Relaxed structures: P4/mmm CoPt(001) on P4/mmm Sr2Nb5O9(001)

5 cells of CoPt(001) on 2 of Sr2Nb5O9(001), with [2-10] along [110]; the film is strained by −2.0% and −2.0% in the plane and +2.2% along its normal. The learned potential PET-MAD placed the film on the substrate, for up to three pairs of terminations. DFT then relaxed up to 6 Å on each side of the interface, with the rest of the substrate held and the rest of the film rigid, and the same atoms of each slab alone.

The strained slab of P4/mmm CoPt(001) alone (20 Co and 20 Pt atoms), relaxed in r2SCAN+rVV10:
40
Lattice="4.14 4.14 0 -4.14 4.14 0 0 0 26.88" pbc="T T F"
Co 2.073 2.086 6.841
Co -0.411 2.914 6.841
Co -2.895 3.742 6.841
Co 2.901 4.57 6.841
Co 0.417 5.398 6.841
Pt 0.417 1.257 8.702
Pt -2.067 2.086 8.702
Pt 1.245 3.741 8.702
Pt -1.239 4.569 8.702
Pt -0.411 7.053 8.702
Co 2.073 2.085 10.592
Co -0.411 2.913 10.591
Co -2.895 3.741 10.591
Co 2.901 4.569 10.591
Co 0.417 5.397 10.592
Pt 0.417 1.257 12.492
Pt -2.067 2.086 12.492
Pt 1.245 3.741 12.492
Pt -1.239 4.569 12.492
Pt -0.411 7.053 12.492
Co 2.073 2.086 14.388
Co -0.411 2.913 14.388
Co -2.895 3.741 14.388
Co 2.901 4.569 14.388
Co 0.417 5.397 14.388
Pt 0.417 1.257 16.285
Pt -2.067 2.086 16.285
Pt 1.245 3.741 16.285
Pt -1.239 4.569 16.285
Pt -0.411 7.053 16.285
Co 2.073 2.086 18.181
Co -0.411 2.913 18.181
Co -2.895 3.741 18.181
Co 2.901 4.569 18.181
Co 0.417 5.397 18.181
Pt 0.417 1.257 20.078
Pt -2.067 2.086 20.078
Pt 1.245 3.741 20.078
Pt -1.239 4.569 20.078
Pt -0.411 7.053 20.078

The interface (20 Co, 10 Nb, 18 O, 20 Pt and 4 Sr atoms), relaxed in r2SCAN+rVV10:
72
Lattice="4.14 4.14 0 -4.14 4.14 0 0 0 40.32" pbc="T T F"
O 0.001 2.073 6.984
O -2.075 4.143 6.982
O 2.065 4.143 6.982
O 0.001 6.213 6.984
Nb -2.065 2.077 7.103
Nb 2.075 2.077 7.103
Nb 0.001 2.069 9.042
Nb -2.067 4.134 9.043
Nb 2.073 4.134 9.043
Nb 0.001 6.209 9.042
O -4.139 4.139 9.166
O 0.001 4.139 9.166
Nb -2.068 2.071 11.082
Nb -2.068 6.21 11.082
O 0 2.07 11.232
O -2.07 4.14 11.232
O 2.07 4.14 11.232
O 0 6.21 11.232
Sr 0.113 4.077 13.046
Sr 0.063 8.169 13.053
O 2.167 2.295 13.164
O 1.85 6.114 13.164
O -0.005 2.012 14.778
O -1.997 4.146 14.766
Nb -1.918 1.945 15.11
Nb -1.94 6.054 15.108
O 2.163 4.129 15.296
O 0.014 6.11 15.295
O 1.669 1.86 16.892
O -1.869 2.482 16.891
Sr 0.189 3.855 17.211
Sr -3.856 3.965 17.335
Pt -0.518 1.668 20.068
Pt 2.78 3.323 20.059
Pt -2.167 4.971 20.063
Pt 1.131 6.618 20.07
Pt 0.309 4.149 20.164
Co 1.133 2.466 21.925
Co -1.372 3.321 21.923
Co -3.828 4.144 21.889
Co 1.991 4.975 21.928
Co -0.526 5.829 21.924
Pt -0.519 1.663 23.83
Pt 2.792 3.32 23.829
Pt 0.308 4.147 23.817
Pt -2.177 4.974 23.83
Pt 1.136 6.631 23.828
Co 1.136 2.491 25.717
Co -1.348 3.319 25.717
Co -3.832 4.147 25.717
Co 1.964 4.975 25.717
Co -0.52 5.803 25.717
Pt -0.52 1.663 27.614
Pt 2.792 3.319 27.614
Pt 0.308 4.147 27.614
Pt -2.176 4.975 27.614
Pt 1.136 6.631 27.614
Co 1.136 2.491 29.51
Co -1.348 3.319 29.51
Co -3.832 4.147 29.51
Co 1.964 4.975 29.51
Co -0.52 5.803 29.51
Pt -0.52 1.663 31.407
Pt 2.792 3.319 31.407
Pt 0.308 4.147 31.407
Pt -2.176 4.975 31.407
Pt 1.136 6.631 31.407
Co 1.136 2.491 33.303
Co -1.348 3.319 33.303
Co -3.832 4.147 33.303
Co 1.964 4.975 33.303
Co -0.52 5.803 33.303

The strained slab of P4/mmm CoPt(001) alone (20 Co and 20 Pt atoms), relaxed in r2SCAN+rVV10:
40
Lattice="4.14 4.14 0 -4.14 4.14 0 0 0 26.88" pbc="T T F"
Pt -0.42 2.889 6.851
Pt -2.904 3.717 6.851
Pt 2.892 4.546 6.851
Pt 0.408 5.373 6.851
Pt -2.076 6.202 6.851
Co 0.407 1.232 8.67
Co 1.237 3.717 8.67
Co -1.248 4.546 8.67
Co 2.062 6.201 8.67
Co -0.421 7.029 8.671
Pt -0.421 2.889 10.601
Pt -2.904 3.717 10.602
Pt 2.892 4.545 10.602
Pt 0.407 5.373 10.602
Pt -2.077 6.201 10.602
Co 0.407 1.233 12.492
Co 1.236 3.717 12.492
Co -1.249 4.545 12.492
Co 2.063 6.201 12.492
Co -0.421 7.029 12.492
Pt -0.421 2.889 14.388
Pt -2.905 3.717 14.388
Pt 2.892 4.545 14.388
Pt 0.407 5.373 14.388
Pt -2.077 6.201 14.388
Co 0.407 1.233 16.285
Co 1.236 3.717 16.285
Co -1.249 4.545 16.285
Co 2.063 6.201 16.285
Co -0.421 7.029 16.285
Pt -0.421 2.889 18.181
Pt -2.905 3.717 18.181
Pt 2.892 4.545 18.181
Pt 0.407 5.373 18.181
Pt -2.077 6.201 18.181
Co 0.407 1.233 20.078
Co 1.236 3.717 20.078
Co -1.249 4.545 20.078
Co 2.063 6.201 20.078
Co -0.421 7.029 20.078
